Relaxed crystal structures

KCdInAs2 (Pnma), relaxed in HSE06+D3:
{"group": "Pnma", "cell": {"a": 10.811, "b": 4.368, "c": 11.226}, "sites": [["K", "4c", 0.262, 0.25, 0.329], ["In", "4c", 0.0387, 0.25, 0.6255], ["Cd", "4c", 0.1099, 0.25, 0.0579], ["As", "4c", 0.4803, 0.25, 0.653], ["As", "4c", 0.3545, 0.25, 0.0379]]}

KZnInSbAs (Pnma), relaxed in HSE06+D3:
{"group": "Pnma", "cell": {"a": 10.575, "b": 4.395, "c": 11.425}, "sites": [["K", "4c", 0.2558, 0.25, 0.3272], ["In", "4c", 0.0404, 0.25, 0.6223], ["Zn", "4c", 0.1181, 0.25, 0.0504], ["Sb", "4c", 0.4704, 0.25, 0.6457], ["As", "4c", 0.3513, 0.25, 0.0376]]}

CsCdAlAs2 (Pnma), relaxed in HSE06+D3:
{"group": "Pnma", "cell": {"a": 10.724, "b": 4.333, "c": 10.992}, "sites": [["Cs", "4c", 0.2528, 0.25, 0.3331], ["Al", "4c", 0.03, 0.25, 0.6215], ["Cd", "4c", 0.1117, 0.25, 0.0567], ["As", "4c", 0.4785, 0.25, 0.6613], ["As", "4c", 0.3712, 0.25, 0.0478]]}

CsZnInAs2 (P42/mmc), relaxed in HSE06+D3:
{"group": "P4_2/mmc", "cell": {"a": 4.235, "c": 14.83}, "sites": [["Cs", "2c", 0, 0.5, 0], ["Zn", "2e", 0, 0, 0.25], ["In", "2f", 0.5, 0.5, 0.25], ["As", "4i", 0, 0.5, 0.3572]]}

CsZnInAs2 (C2/m), relaxed in HSE06+D3:
{"group": "C2/m", "cell": {"a": 15.603, "b": 4.214, "c": 8.532, "beta": 107.47}, "sites": [["Cs", "2a", 0, 0, 0], ["Cs", "2c", 0, 0, 0.5], ["Zn", "4i", 0.2369, 0, 0.3894], ["In", "4i", 0.2581, 0, 0.8604], ["As", "4i", 0.3526, 0, 0.1819], ["As", "4i", 0.3597, 0, 0.6622]]}
